Relaxed surfaces of Sr2Zr7O16 (R-3)

Miller indices refer to the conventional cell with roughly a = 6.4 Å, c = 26.9 Å. A slab's termination, or an adsorbate's site, needn't be the most stable one. Unless it was free, the lattice is the bulk crystal's, which may come from another functional.

A (01-12) slab with F added as an adsorbate (1 F, 32 O, 4 Sr and 14 Zr atoms, net moment 1 μB), relaxed in r2SCAN with the first 36 atoms held:
51
Lattice="6.4171 0 0 0 9.6813 0 0 0 27.1158" pbc="T T F"
O 2.863 2.687 6.347
O 0.372 3.992 7.307
Zr 2.371 4.128 7.42
O 4.295 5.152 7.561
Sr 3.461 0.997 7.839
O 2.054 6.257 8.504
O 5.632 1.672 8.718
Zr 5.549 3.747 8.761
Zr 4.038 6.73 8.773
O 4.749 8.646 8.799
O 3.276 3.157 8.976
Zr 6.33 0.099 9.804
O 0.902 3.974 9.945
O 5.468 5.712 9.861
O 1.8 0.98 9.975
Zr 1.273 6.019 10.457
O 3.294 6.746 10.676
O 0.827 8.061 10.674
Zr 2.402 2.878 10.851
O 4.591 3.396 11.087
O 5.404 0.455 11.468
Sr 3.123 9.042 11.473
Zr 4.501 5.373 11.83
O 2.429 4.771 11.935
O 0.088 5.899 12.233
O 3.12 1.656 12.383
O 0.78 2.784 12.681
Zr 5.125 2.182 12.785
O 4.222 7.099 13.148
Sr 0.085 8.194 13.143
O 5.034 4.159 13.529
Zr 0.807 4.677 13.765
O 6.331 0.808 13.94
O 2.382 9.175 13.942
Zr 1.936 1.536 14.158
O 1.408 6.575 14.641
O 4.161 1.869 14.788
Zr 3.297 7.456 14.794
O 2.219 3.599 14.865
O 4.827 8.609 15.517
O 6.339 4.53 15.643
Zr 4.223 3.835 15.842
Zr 5.678 0.751 15.943
O 4.026 5.897 15.922
O 1.267 1.405 16.089
Sr 6.171 6.806 16.777
Zr 1.103 3.373 16.851
O 5.491 2.508 16.975
O 2.971 3.647 17.379
F 6.397 9.162 17.448
O 0.591 4.857 18.244

A (01-12) slab with F added as an adsorbate (1 F, 32 O, 4 Sr and 14 Zr atoms, net moment 1 μB), relaxed in r2SCAN with the first 36 atoms held:
51
Lattice="6.4171 0 0 0 9.6813 0 0 0 27.1158" pbc="T T F"
O 2.863 2.687 6.347
O 0.372 3.992 7.307
Zr 2.371 4.128 7.42
O 4.295 5.152 7.561
Sr 3.461 0.997 7.839
O 2.054 6.257 8.504
O 5.632 1.672 8.718
Zr 5.549 3.747 8.761
Zr 4.038 6.73 8.773
O 4.749 8.646 8.799
O 3.276 3.157 8.976
Zr 6.33 0.099 9.804
O 0.902 3.974 9.945
O 5.468 5.712 9.861
O 1.8 0.98 9.975
Zr 1.273 6.019 10.457
O 3.294 6.746 10.676
O 0.827 8.061 10.674
Zr 2.402 2.878 10.851
O 4.591 3.396 11.087
O 5.404 0.455 11.468
Sr 3.123 9.042 11.473
Zr 4.501 5.373 11.83
O 2.429 4.771 11.935
O 0.088 5.899 12.233
O 3.12 1.656 12.383
O 0.78 2.784 12.681
Zr 5.125 2.182 12.785
O 4.222 7.099 13.148
Sr 0.085 8.194 13.143
O 5.034 4.159 13.529
Zr 0.807 4.677 13.765
O 6.331 0.808 13.94
O 2.382 9.175 13.942
Zr 1.936 1.536 14.158
O 1.408 6.575 14.641
O 2.38 3.592 14.548
O 4.146 1.818 14.725
Zr 3.309 7.466 14.807
O 6.384 4.32 15.678
Zr 5.554 0.845 15.84
Zr 4.114 3.844 15.756
O 4.899 8.594 15.785
O 4.063 5.906 15.867
O 1.126 1.39 16.104
Sr 6.255 6.534 16.675
O 5.202 2.444 17.003
O 2.717 3.779 17.2
Zr 0.87 3.154 17.415
O 0.488 4.956 18.421
F 0.874 1.941 18.925

A (01-12) slab (32 O, 4 Sr and 14 Zr atoms), relaxed in r2SCAN with the first 36 atoms held:
50
Lattice="6.4171 0 0 0 9.6813 0 0 0 27.1158" pbc="T T F"
O 2.863 2.687 6.347
O 0.372 3.992 7.307
Zr 2.371 4.128 7.42
O 4.295 5.152 7.561
Sr 3.461 0.997 7.839
O 2.054 6.257 8.504
O 5.632 1.672 8.718
Zr 5.549 3.747 8.761
Zr 4.038 6.73 8.773
O 4.749 8.646 8.799
O 3.276 3.157 8.976
Zr 6.33 0.099 9.804
O 0.902 3.974 9.945
O 5.468 5.712 9.861
O 1.8 0.98 9.975
Zr 1.273 6.019 10.457
O 3.294 6.746 10.676
O 0.827 8.061 10.674
Zr 2.402 2.878 10.851
O 4.591 3.396 11.087
O 5.404 0.455 11.468
Sr 3.123 9.042 11.473
Zr 4.501 5.373 11.83
O 2.429 4.771 11.935
O 0.088 5.899 12.233
O 3.12 1.656 12.383
O 0.78 2.784 12.681
Zr 5.125 2.182 12.785
O 4.222 7.099 13.148
Sr 0.085 8.194 13.143
O 5.034 4.159 13.529
Zr 0.807 4.677 13.765
O 6.331 0.808 13.94
O 2.382 9.175 13.942
Zr 1.936 1.536 14.158
O 1.408 6.575 14.641
O 2.303 3.579 14.676
O 4.159 1.844 14.755
Zr 3.296 7.456 14.812
O 6.345 4.402 15.639
Zr 5.589 0.823 15.843
O 4.877 8.589 15.819
Zr 4.084 3.809 15.856
O 3.995 5.884 15.899
O 1.158 1.289 16.112
Sr 6.167 6.557 16.783
O 5.337 2.403 17.053
Zr 0.847 3.425 17.187
O 2.846 3.559 17.311
O 0.353 4.86 18.268

A (01-12) slab (32 O, 4 Sr and 14 Zr atoms), relaxed in HSE06+D4 with the first 36 atoms held:
50
Lattice="6.4171 0 0 0 9.6813 0 0 0 27.1158" pbc="T T F"
O 2.863 2.687 6.347
O 0.372 3.992 7.307
Zr 2.371 4.128 7.42
O 4.295 5.152 7.561
Sr 3.461 0.997 7.839
O 2.054 6.257 8.504
O 5.632 1.672 8.718
Zr 5.549 3.747 8.761
Zr 4.038 6.73 8.773
O 4.749 8.646 8.799
O 3.276 3.157 8.976
Zr 6.33 0.099 9.804
O 0.902 3.974 9.945
O 5.468 5.712 9.861
O 1.8 0.98 9.975
Zr 1.273 6.019 10.457
O 3.294 6.746 10.676
O 0.827 8.061 10.674
Zr 2.402 2.878 10.851
O 4.591 3.396 11.087
O 5.404 0.455 11.468
Sr 3.123 9.042 11.473
Zr 4.501 5.373 11.83
O 2.429 4.771 11.935
O 0.088 5.899 12.233
O 3.12 1.656 12.383
O 0.78 2.784 12.681
Zr 5.125 2.182 12.785
O 4.222 7.099 13.148
Sr 0.085 8.194 13.143
O 5.034 4.159 13.529
Zr 0.807 4.677 13.765
O 6.331 0.808 13.94
O 2.382 9.175 13.942
Zr 1.936 1.536 14.158
O 1.408 6.575 14.641
O 4.159 1.848 14.733
O 2.296 3.573 14.658
Zr 3.292 7.455 14.796
O 6.35 4.412 15.61
Zr 5.582 0.832 15.819
Zr 4.079 3.813 15.818
O 4.865 8.606 15.797
O 3.994 5.883 15.862
O 1.144 1.308 16.089
Sr 6.153 6.551 16.747
O 5.342 2.425 16.998
Zr 0.851 3.436 17.143
O 2.844 3.557 17.259
O 0.37 4.869 18.213

A (01-12) slab with F added as an adsorbate (1 F, 32 O, 4 Sr and 14 Zr atoms, net moment 1 μB), relaxed in HSE06+D4 with the first 36 atoms held:
51
Lattice="6.4171 0 0 0 9.6813 0 0 0 27.1158" pbc="T T F"
O 2.863 2.687 6.347
O 0.372 3.992 7.307
Zr 2.371 4.128 7.42
O 4.295 5.152 7.561
Sr 3.461 0.997 7.839
O 2.054 6.257 8.504
O 5.632 1.672 8.718
Zr 5.549 3.747 8.761
Zr 4.038 6.73 8.773
O 4.749 8.646 8.799
O 3.276 3.157 8.976
Zr 6.33 0.099 9.804
O 0.902 3.974 9.945
O 5.468 5.712 9.861
O 1.8 0.98 9.975
Zr 1.273 6.019 10.457
O 3.294 6.746 10.676
O 0.827 8.061 10.674
Zr 2.402 2.878 10.851
O 4.591 3.396 11.087
O 5.404 0.455 11.468
Sr 3.123 9.042 11.473
Zr 4.501 5.373 11.83
O 2.429 4.771 11.935
O 0.088 5.899 12.233
O 3.12 1.656 12.383
O 0.78 2.784 12.681
Zr 5.125 2.182 12.785
O 4.222 7.099 13.148
Sr 0.085 8.194 13.143
O 5.034 4.159 13.529
Zr 0.807 4.677 13.765
O 6.331 0.808 13.94
O 2.382 9.175 13.942
Zr 1.936 1.536 14.158
O 1.408 6.575 14.641
O 4.162 1.877 14.763
O 2.213 3.592 14.838
Zr 3.291 7.458 14.779
O 4.79 8.626 15.517
O 6.348 4.528 15.621
Zr 4.223 3.839 15.805
Zr 5.669 0.757 15.915
O 4.037 5.895 15.878
O 1.257 1.426 16.067
Sr 6.163 6.806 16.735
Zr 1.106 3.375 16.813
O 5.492 2.516 16.923
O 2.965 3.654 17.321
F 0.007 9.156 17.383
O 0.55 4.847 18.224
